Relaxed structures from a DFT study of the ligand transfer F* + Hacac → acac* + HF, which hands acac to a top Si atom (originally bonded to 3 O and 1 F) on amorphous SiO2 with 4.1 F per nm²

They can include metastable forms and reference structures, such as a clean host or a free molecule. Learned potentials proposed many of the starting structures, and made any amorphous part.

A slab (C5F6H14O56Si29), relaxed in r2SCAN+rVV10 with the first 43 atoms held:
110
Lattice="12.0481 0 0 -0.1842 12.0409 0 0 0 27.5" pbc="T T F"
H 6.495 8.504 6
H 1.397 2.37 6.221
H 5.891 4.253 6.189
H 11.44 11.547 6.235
O 0.269 11.591 6.618
O 0.771 2.226 6.933
O 8.161 3.645 7.092
H 10.633 4.226 7.212
Si 6.606 3.958 7.436
Si 6.571 8.685 7.449
Si 0.771 0.764 7.654
O 7.192 10.182 7.743
H 2.94 4.14 7.884
Si 9.444 3.98 8.027
O 5.941 2.668 8.148
O 7.549 7.546 8.092
O 5.076 8.57 8.086
O 2.237 0.405 8.21
O 6.488 5.182 8.481
O 9.145 0.083 8.704
O 11.695 0.874 8.784
O 9.067 5.368 8.81
O 3.884 10.753 8.875
O 9.703 2.679 8.951
Si 7.654 6.183 8.968
Si 7.948 10.878 9
Si 3.326 0.06 9.347
Si 10.2 1.178 9.301
Si 2.994 4.342 9.335
Si 4.285 9.267 9.312
Si 5.335 2.545 9.649
O 8.806 9.659 9.647
O 4.435 1.199 9.654
O 2.707 5.875 9.705
O 2.968 8.441 9.835
O 4.384 3.811 9.963
O 1.833 3.47 10.075
O 6.863 11.426 10.101
O 7.36 6.45 10.524
O 5.329 9.28 10.562
Si 2.962 7.071 10.73
O 2.308 11.819 10.685
O 6.532 2.605 10.753
O 10.3 1.105 10.919
Si 9.238 9.622 11.225
O 11.588 3.335 11.398
O 4.443 6.916 11.373
Si 1.156 3.291 11.524
O 8.934 3.235 11.636
O 9.227 8.064 11.605
O 10.672 10.269 11.581
Si 7.018 11.505 11.711
O 1.755 7.088 11.809
Si 5.266 8.239 11.848
Si 10.337 2.441 11.86
Si 7.993 7.057 11.885
Si 7.549 2.473 11.969
O 7.84 0.885 12.118
O 1.665 1.888 12.104
O 8.089 10.364 12.109
Si 2.112 0.341 12.166
O 1.56 4.54 12.475
O 6.701 7.842 12.484
O 5.619 11.336 12.492
O 11.472 6.137 12.744
O 0.69 11.494 12.709
Si 1.046 6.034 12.825
O 8.711 6 12.878
O 4.342 8.845 13.019
Si 11.347 10.737 12.993
O 3.434 0.261 13.107
O 10.432 2.075 13.422
O 7.007 2.935 13.421
Si 10.133 6.102 13.67
Si 4.672 11.849 13.717
O 11.647 9.405 13.864
O 10.268 11.587 13.856
O 1.551 6.372 14.321
H 3.309 3.132 14.407
Si 9.952 0.95 14.474
O 5.656 0.973 14.497
F 10.203 4.797 14.547
O 10.137 7.388 14.644
Si 4.193 9.1 14.597
Si 6.976 1.887 14.67
O 8.354 1.036 14.776
O 4.412 10.678 14.807
O 1.307 1.431 14.952
O 2.753 8.616 15.113
Si 11.096 8.593 15.141
C 2.906 3.121 15.424
F 5.294 8.311 15.396
H 1.037 0.104 15.503
H 2.139 3.896 15.464
Si 1.744 7.428 15.52
C 2.278 1.785 15.674
F 10.648 1.183 15.858
F 6.789 2.712 15.991
O 0.315 8.021 15.96
H 3.701 3.352 16.13
F 10.244 9.498 16.092
O 1.025 11.329 16.129
C 2.781 0.928 16.691
F 2.351 6.656 16.745
C 2.023 11.73 16.883
H 3.606 1.241 17.313
H 2.796 9.842 17.458
C 2.456 10.768 17.926
H 3.256 11.176 18.537
H 1.604 10.509 18.559

A slab (C5F6H14O56Si29), relaxed in r2SCAN+rVV10 with the first 43 atoms held:
110
Lattice="12.0481 0 0 -0.1842 12.0409 0 0 0 27.5" pbc="T T F"
H 6.495 8.504 6
H 1.397 2.37 6.221
H 5.891 4.253 6.189
H 11.44 11.547 6.235
O 0.269 11.591 6.618
O 0.771 2.226 6.933
O 8.161 3.645 7.092
H 10.633 4.226 7.212
Si 6.606 3.958 7.436
Si 6.571 8.685 7.449
Si 0.771 0.764 7.654
O 7.192 10.182 7.743
H 2.94 4.14 7.884
Si 9.444 3.98 8.027
O 5.941 2.668 8.148
O 7.549 7.546 8.092
O 5.076 8.57 8.086
O 2.237 0.405 8.21
O 6.488 5.182 8.481
O 9.145 0.083 8.704
O 11.695 0.874 8.784
O 9.067 5.368 8.81
O 3.884 10.753 8.875
O 9.703 2.679 8.951
Si 7.654 6.183 8.968
Si 7.948 10.878 9
Si 3.326 0.06 9.347
Si 10.2 1.178 9.301
Si 2.994 4.342 9.335
Si 4.285 9.267 9.312
Si 5.335 2.545 9.649
O 8.806 9.659 9.647
O 4.435 1.199 9.654
O 2.707 5.875 9.705
O 2.968 8.441 9.835
O 4.384 3.811 9.963
O 1.833 3.47 10.075
O 6.863 11.426 10.101
O 7.36 6.45 10.524
O 5.329 9.28 10.562
Si 2.962 7.071 10.73
O 2.308 11.819 10.685
O 6.532 2.605 10.753
O 10.302 1.106 10.919
Si 9.224 9.623 11.232
O 11.582 3.343 11.386
O 4.44 6.919 11.378
Si 1.149 3.294 11.52
O 8.934 3.234 11.639
O 9.22 8.064 11.611
O 10.649 10.273 11.602
Si 7.007 11.51 11.711
O 1.757 7.085 11.812
Si 10.337 2.443 11.855
Si 7.989 7.053 11.887
Si 5.266 8.242 11.851
Si 7.548 2.474 11.969
O 7.841 0.886 12.118
O 1.627 1.887 12.134
O 8.064 10.358 12.112
Si 2.097 0.338 12.161
O 1.554 4.539 12.475
O 6.697 7.835 12.488
O 5.597 11.364 12.474
O 11.465 6.136 12.723
O 0.673 11.488 12.674
Si 1.039 6.036 12.826
O 8.708 5.989 12.873
O 4.355 8.864 13.019
Si 11.335 10.749 13.009
O 3.415 0.291 13.108
O 10.452 2.079 13.418
O 7.006 2.945 13.418
Si 10.132 6.094 13.656
Si 4.657 11.872 13.708
O 11.639 9.422 13.886
O 10.25 11.596 13.869
O 1.514 6.365 14.331
O 5.652 0.986 14.49
Si 9.948 0.965 14.479
F 10.216 4.787 14.532
O 10.131 7.378 14.632
Si 4.162 9.122 14.594
Si 6.969 1.9 14.668
H 2.426 3.008 14.716
O 8.35 1.052 14.769
O 4.397 10.7 14.794
H 0.679 2.725 14.868
O 2.704 8.629 15.037
Si 11.077 8.585 15.143
O 1.24 0.336 15.434
C 1.63 2.692 15.396
F 5.238 8.334 15.427
Si 1.729 7.443 15.511
C 1.909 1.3 15.882
F 10.628 1.255 15.859
F 6.787 2.721 15.991
O 0.299 8.03 15.966
F 10.215 9.483 16.093
H 1.62 3.399 16.227
H 1.642 11.228 16.279
F 2.368 6.692 16.73
C 2.954 1.102 16.834
O 2.29 10.853 16.974
H 3.547 1.94 17.171
C 3.015 11.89 17.341
H 4.785 10.866 17.866
C 4.088 11.578 18.316
H 4.815 0.431 18.614
H 3.661 11.095 19.196

A slab (C5F6H14O56Si29), relaxed in r2SCAN+rVV10 with the first 43 atoms held:
110
Lattice="12.0481 0 0 -0.1842 12.0409 0 0 0 27.5" pbc="T T F"
H 6.495 8.504 6
H 1.397 2.37 6.221
H 5.891 4.253 6.189
H 11.44 11.547 6.235
O 0.269 11.591 6.618
O 0.771 2.226 6.933
O 8.161 3.645 7.092
H 10.633 4.226 7.212
Si 6.606 3.958 7.436
Si 6.571 8.685 7.449
Si 0.771 0.764 7.654
O 7.192 10.182 7.743
H 2.94 4.14 7.884
Si 9.444 3.98 8.027
O 5.941 2.668 8.148
O 7.549 7.546 8.092
O 5.076 8.57 8.086
O 2.237 0.405 8.21
O 6.488 5.182 8.481
O 9.145 0.083 8.704
O 11.695 0.874 8.784
O 9.067 5.368 8.81
O 3.884 10.753 8.875
O 9.703 2.679 8.951
Si 7.654 6.183 8.968
Si 7.948 10.878 9
Si 3.326 0.06 9.347
Si 10.2 1.178 9.301
Si 2.994 4.342 9.335
Si 4.285 9.267 9.312
Si 5.335 2.545 9.649
O 8.806 9.659 9.647
O 4.435 1.199 9.654
O 2.707 5.875 9.705
O 2.968 8.441 9.835
O 4.384 3.811 9.963
O 1.833 3.47 10.075
O 6.863 11.426 10.101
O 7.36 6.45 10.524
O 5.329 9.28 10.562
Si 2.962 7.071 10.73
O 2.308 11.819 10.685
O 6.532 2.605 10.753
O 10.301 1.106 10.919
Si 9.24 9.621 11.227
O 11.59 3.342 11.38
O 4.441 6.919 11.376
Si 1.157 3.3 11.525
O 8.934 3.237 11.627
O 9.222 8.063 11.602
O 10.679 10.256 11.59
Si 7.018 11.508 11.711
Si 10.34 2.451 11.846
O 1.754 7.089 11.805
Si 7.988 7.057 11.884
Si 5.262 8.243 11.854
Si 7.551 2.477 11.968
O 7.84 0.888 12.128
O 1.643 1.893 12.139
O 8.09 10.368 12.108
Si 2.111 0.345 12.162
O 1.561 4.543 12.479
O 6.698 7.844 12.486
O 5.611 11.347 12.48
O 11.47 6.127 12.708
O 0.682 11.52 12.73
Si 1.043 6.04 12.825
O 8.705 5.984 12.859
O 4.342 8.855 13.023
Si 11.342 10.74 13.004
O 3.427 0.281 13.112
O 10.45 2.093 13.41
O 7.017 2.948 13.42
Si 10.134 6.113 13.636
Si 4.672 11.861 13.712
O 10.238 11.602 13.826
O 11.654 9.445 13.913
O 1.526 6.392 14.319
O 5.673 0.976 14.489
Si 9.957 0.967 14.456
F 10.213 4.823 14.536
O 10.117 7.433 14.551
Si 4.176 9.113 14.603
Si 6.98 1.904 14.672
O 8.374 1.076 14.798
O 4.401 10.695 14.801
O 2.73 8.637 15.102
Si 11.065 8.587 15.16
F 5.277 8.323 15.403
Si 1.728 7.442 15.524
F 10.725 1.195 15.807
H 7.705 5.505 15.806
F 6.789 2.736 15.987
O 0.303 8.041 15.961
F 10.205 9.512 16.085
H 7.904 7.153 16.459
C 7.92 6.094 16.703
F 2.35 6.675 16.739
C 9.257 5.7 17.261
O 10.187 6.544 17.298
H 7.126 5.865 17.417
H 8.631 3.657 17.685
C 9.448 4.363 17.722
H 11.317 5.684 17.886
H 11.843 2.2 18.148
C 10.676 3.965 18.191
O 11.692 4.802 18.238
H 10.136 1.927 18.56
C 10.981 2.599 18.685
H 11.255 2.651 19.742

A slab (C5F5H13O56Si29), relaxed in r2SCAN+rVV10 with the first 43 atoms held:
108
Lattice="12.0481 0 0 -0.1842 12.0409 0 0 0 27.5" pbc="T T F"
H 6.495 8.504 6
H 1.397 2.37 6.221
H 5.891 4.253 6.189
H 11.44 11.547 6.235
O 0.269 11.591 6.618
O 0.771 2.226 6.933
O 8.161 3.645 7.092
H 10.633 4.226 7.212
Si 6.606 3.958 7.436
Si 6.571 8.685 7.449
Si 0.771 0.764 7.654
O 7.192 10.182 7.743
H 2.94 4.14 7.884
Si 9.444 3.98 8.027
O 5.941 2.668 8.148
O 7.549 7.546 8.092
O 5.076 8.57 8.086
O 2.237 0.405 8.21
O 6.488 5.182 8.481
O 9.145 0.083 8.704
O 11.695 0.874 8.784
O 9.067 5.368 8.81
O 3.884 10.753 8.875
O 9.703 2.679 8.951
Si 7.654 6.183 8.968
Si 7.948 10.878 9
Si 3.326 0.06 9.347
Si 10.2 1.178 9.301
Si 2.994 4.342 9.335
Si 4.285 9.267 9.312
Si 5.335 2.545 9.649
O 8.806 9.659 9.647
O 4.435 1.199 9.654
O 2.707 5.875 9.705
O 2.968 8.441 9.835
O 4.384 3.811 9.963
O 1.833 3.47 10.075
O 6.863 11.426 10.101
O 7.36 6.45 10.524
O 5.329 9.28 10.562
Si 2.962 7.071 10.73
O 2.308 11.819 10.685
O 6.532 2.605 10.753
O 10.292 1.09 10.916
Si 9.25 9.623 11.224
O 11.582 3.321 11.361
O 4.432 6.932 11.397
Si 1.145 3.299 11.518
O 8.944 3.23 11.631
O 9.219 8.066 11.605
O 10.694 10.252 11.576
Si 7.022 11.503 11.709
Si 10.343 2.429 11.845
O 1.738 7.091 11.787
Si 7.979 7.069 11.885
Si 5.247 8.262 11.87
Si 7.56 2.471 11.962
O 7.842 0.885 12.12
O 1.626 1.894 12.138
O 8.102 10.372 12.107
Si 2.113 0.353 12.156
O 1.532 4.552 12.462
O 11.382 6.082 12.522
O 6.69 7.858 12.486
O 5.616 11.35 12.48
O 0.707 11.505 12.733
Si 0.952 6.045 12.754
O 8.666 6.018 12.902
Si 11.381 10.693 12.995
O 3.445 0.338 13.083
O 4.349 8.884 13.05
O 10.466 2.039 13.4
O 7.057 2.932 13.432
Si 10.152 6.072 13.588
Si 4.671 11.887 13.696
H 5.37 5.008 13.803
O 11.713 9.366 13.841
O 10.288 11.539 13.849
O 1.195 6.424 14.281
Si 9.991 0.909 14.45
F 10.235 4.729 14.414
O 5.686 0.989 14.481
H 6.169 6.352 14.604
O 10.272 7.308 14.608
Si 4.147 9.166 14.627
Si 7.027 1.861 14.662
O 8.4 1.005 14.776
C 5.613 5.428 14.781
O 4.356 10.755 14.795
O 3.515 6.469 14.867
Si 11.245 8.502 15.135
O 2.706 8.724 15.165
H 6.239 4.743 15.341
C 4.369 5.779 15.504
Si 1.902 7.312 15.464
F 5.303 8.485 15.465
F 10.74 1.17 15.805
F 6.866 2.668 16.003
O 0.465 8.025 15.969
F 10.337 9.403 16.056
C 4.148 5.395 16.839
O 2.103 6.582 16.985
H 4.873 4.774 17.343
C 3.025 5.808 17.509
C 2.738 5.425 18.913
H 1.777 4.907 18.952
H 3.516 4.789 19.326
H 2.633 6.327 19.52
